Relaxed point defects in YFeNiSi2 (I-4m2)

Each is one defect in a periodic cell, named by the atoms that it adds and removes. Nearby atoms may have rearranged, and its site needn't be the most stable one. Unless it was free, the lattice is the bulk crystal's, which may come from another functional.

One Y vacancy (Fe12Ni12Si24Y11), relaxed in r2SCAN:
59
Lattice="0 0 9.5742 -5.9471 -5.9471 -4.7871 7.9417 -7.9417 0" pbc="T T T"
Si -3.963 -7.908 -3.563
Fe 2 -11.945 -2.399
Ni 0.014 -9.938 -2.398
Ni 3.985 -9.932 -2.394
Fe -1.985 -7.931 -2.397
Fe 1.988 -7.935 -2.394
Ni 0.011 -5.958 -2.394
Ni -3.964 -5.943 -2.379
Fe -1.98 -3.967 -2.394
Si 1.996 -9.914 -1.24
Si -1.972 -5.95 -1.244
Si 1.995 -5.948 -1.242
Si -1.967 -1.992 -1.224
Y 0.004 -7.938 0
Y 3.978 -7.94 -0.002
Y -3.961 -3.961 -0.001
Y 0.001 -3.964 0.002
Y 3.971 -3.971 0
Si 1.992 -9.914 1.244
Si 5.95 -9.909 1.225
Si 5.957 -5.981 1.224
Si -1.972 -5.946 1.239
Si 1.994 -5.946 1.242
Ni 2 -11.905 2.379
Fe 0.011 -9.927 2.398
Fe 3.974 -9.922 2.394
Ni -1.996 -7.927 2.398
Ni 1.984 -7.931 2.394
Ni 5.958 -7.947 2.408
Fe 0.007 -5.954 2.394
Fe 3.98 -5.958 2.389
Fe -4.004 -5.942 2.398
Ni -1.99 -3.957 2.394
Ni 1.98 -3.951 2.389
Fe -0.005 -1.943 2.389
Si -0.001 -7.941 3.545
Si 3.967 -7.939 3.543
Si -0.001 -3.975 3.548
Si 3.971 -3.971 3.54
Si 0.034 -11.905 3.563
Si 3.962 -11.897 3.562
Si 0 0 3.569
Y 1.993 -9.925 4.789
Y 1.991 -5.951 4.787
Y 5.952 -5.952 4.787
Y -1.983 -5.948 4.785
Y -1.986 -1.986 4.788
Y 1.99 -1.99 4.787
Si 0.001 -7.942 6.029
Si 3.967 -7.943 6.027
Si -3.955 -3.98 6.012
Si 0.003 -3.975 6.031
Si 3.971 -3.971 6.035
Si 0 0 6.006
Fe 5.998 -7.947 7.186
Ni 3.991 -5.961 7.185
Fe 1.984 -3.962 7.185
Ni -0.004 -1.984 7.166
Si 1.961 -1.984 8.351

One Fe vacancy (Fe11Ni12Si24Y12, net moment 1.8 μB), relaxed in r2SCAN:
59
Lattice="0 0 9.5742 -5.9471 -5.9471 -4.7871 7.9417 -7.9417 0" pbc="T T T"
Y 1.993 -13.876 -4.752
Si 0.074 -11.905 -3.456
Ni -0.021 -9.891 -2.394
Fe -1.978 -7.934 -2.394
Fe 1.999 -7.95 -2.393
Ni -3.935 -5.977 -2.394
Fe -1.993 -3.957 -2.394
Si 1.993 -13.824 -1.331
Si 1.993 -9.985 -1.331
Si 1.997 -5.954 -1.242
Si -1.966 -5.946 -1.237
Si -1.964 -1.97 -1.239
Y 0.022 -11.905 -0.035
Y 3.964 -11.905 -0.035
Y 0.011 -7.941 -0.012
Y 3.977 -7.942 0
Y 0.004 -3.969 0
Y 3.976 -3.976 0.012
Si 1.998 -13.87 1.198
Si -1.967 -9.92 1.241
Si 1.988 -9.939 1.198
Si 1.99 -5.962 1.242
Si -1.989 -5.948 1.241
Si -1.995 -2.001 1.239
Si 1.982 -1.998 1.237
Ni 1.993 -11.905 2.394
Fe 0.021 -9.933 2.394
Fe 3.955 -9.943 2.394
Ni 1.985 -7.958 2.384
Ni 5.925 -7.973 2.394
Ni -1.978 -7.934 2.394
Fe -0.001 -5.957 2.394
Fe 3.985 -5.964 2.393
Fe -3.977 -5.935 2.394
Ni -2.001 -3.972 2.403
Ni 1.977 -3.98 2.394
Fe -0.007 -1.971 2.394
Si 3.956 -7.951 3.548
Si -3.964 -7.923 3.546
Si 0.008 -7.945 3.546
Si -0.006 -3.967 3.545
Si 3.958 -3.975 3.55
Si 0.028 -11.9 3.589
Si 3.959 -11.91 3.589
Y 1.993 -9.934 4.822
Y 5.956 -9.921 4.787
Y 1.988 -5.952 4.787
Y -1.985 -5.945 4.799
Y 1.98 -1.98 4.775
Si 0.01 -7.923 6.024
Si 3.986 -7.92 6.026
Si 0.002 -3.959 6.029
Si 3.913 -11.905 6.118
Ni 4.008 -9.89 7.181
Fe 5.979 -7.919 7.181
Ni 0.015 -5.941 7.181
Ni 3.993 -5.949 7.19
Fe 1.993 -3.964 7.181
Ni 0.007 -1.963 7.171

One Ni vacancy (Fe12Ni11Si24Y12, net moment 0.2 μB), relaxed in r2SCAN:
59
Lattice="0 0 9.5742 -5.9471 -5.9471 -4.7871 7.9417 -7.9417 0" pbc="T T T"
Si 0.027 -11.9 -3.578
Si -3.965 -7.924 -3.543
Fe 1.993 -11.905 -2.394
Ni 0.02 -9.932 -2.394
Ni 3.956 -9.942 -2.394
Fe 1.988 -7.952 -2.377
Fe -1.978 -7.934 -2.394
Ni 0 -5.957 -2.394
Ni -3.975 -5.936 -2.394
Si 1.998 -13.871 -1.209
Si -1.968 -9.921 -1.244
Si 1.989 -9.938 -1.209
Si 1.99 -5.956 -1.245
Si -1.988 -5.947 -1.244
Si -1.996 -2 -1.235
Y 0.011 -11.901 0.037
Y 0.014 -7.934 -0.004
Y 3.968 -7.933 0
Y -3.967 -3.967 0.037
Y 0.006 -3.97 0
Y 3.969 -3.979 0.004
Si -1.966 -5.952 1.231
Si 1.991 -5.954 1.245
Si -1.965 -1.968 1.235
Si 1.995 -13.842 1.318
Si 1.991 -9.967 1.318
Fe -0.019 -9.893 2.394
Fe 4.006 -9.892 2.394
Ni -1.978 -7.934 2.394
Ni 1.997 -7.944 2.399
Ni 5.977 -7.921 2.394
Fe -3.937 -5.975 2.394
Fe 3.988 -5.953 2.377
Fe 0.008 -5.948 2.394
Ni -1.988 -3.96 2.388
Ni 1.992 -3.964 2.394
Fe 0.003 -1.969 2.41
Si 0.055 -11.903 3.469
Si 3.931 -11.907 3.469
Si 0.002 -3.965 3.542
Si 0.004 -7.923 3.556
Si 3.988 -7.921 3.552
Y 1.989 -9.923 4.75
Y 1.986 -5.951 4.787
Y -5.945 -5.945 4.75
Y -1.978 -5.942 4.791
Y -1.977 -1.988 4.787
Y 1.977 -1.987 4.783
Si 3.96 -11.909 5.996
Si 3.956 -7.953 6.022
Si 0.009 -7.944 6.031
Si 0 -3.967 6.032
Si 3.958 -3.969 6.018
Fe 5.927 -7.971 7.181
Ni 3.98 -5.961 7.175
Fe -1.996 -3.968 7.164
Fe 1.983 -3.973 7.181
Ni -0.005 -1.977 7.186
Si 1.987 -1.998 8.343

One Si vacancy (Fe12Ni12Si23Y12), relaxed in r2SCAN:
59
Lattice="0 0 9.5742 -5.9471 -5.9471 -4.7871 7.9417 -7.9417 0" pbc="T T T"
Si -3.958 -7.919 -3.552
Ni 3.967 -9.952 -2.395
Ni 0.004 -9.945 -2.394
Fe 1.981 -7.984 -2.374
Fe -1.985 -7.935 -2.388
Ni -0.001 -5.959 -2.396
Ni -3.947 -5.944 -2.418
Fe 2.004 -12.272 -2.283
Si 1.985 -10.015 -1.252
Si 1.979 -5.965 -1.242
Si -1.976 -5.945 -1.239
Si -1.987 -1.987 -1.238
Y 3.956 -7.952 -0.012
Y -3.944 -7.911 0.027
Y 0.015 -7.947 0.001
Y -3.949 -3.973 0.031
Y 0.01 -3.953 0.001
Y 3.971 -3.971 0.002
Si 1.988 -9.924 1.241
Si 5.957 -9.913 1.228
Si 5.953 -5.97 1.235
Si -1.959 -5.937 1.248
Si 1.988 -5.941 1.244
Ni 1.996 -11.903 2.395
Fe 0.009 -9.918 2.399
Fe 3.977 -9.922 2.391
Ni -1.971 -7.925 2.397
Ni 1.996 -7.93 2.391
Ni 5.942 -7.944 2.369
Fe 3.98 -5.954 2.4
Fe -3.963 -5.946 2.374
Fe 0.013 -5.904 2.413
Ni -1.972 -3.936 2.393
Ni 1.991 -3.944 2.393
Fe -0.01 -1.617 2.504
Si -3.959 -7.928 3.547
Si 0.016 -7.923 3.546
Si 3.97 -7.944 3.548
Si -3.96 -3.96 3.549
Si 0.01 -3.874 3.535
Si 3.971 -3.971 3.562
Y 1.984 -9.936 4.788
Y 5.943 -9.915 4.818
Y 5.938 -5.978 4.814
Y -1.961 -5.936 4.775
Y 1.98 -5.941 4.788
Si 3.954 -7.952 6.035
Si 0.007 -7.947 6.031
Si -3.962 -3.975 6.016
Si 0.006 -3.965 6.028
Si 3.971 -3.971 6.038
Si 0 0 6.018
Fe 5.958 -7.943 7.161
Ni 3.966 -5.964 7.184
Fe -1.983 -3.967 7.179
Fe 1.986 -3.971 7.186
Ni -0.002 -1.985 7.183
Si 5.954 -5.96 8.334
Y 0 0 9.507
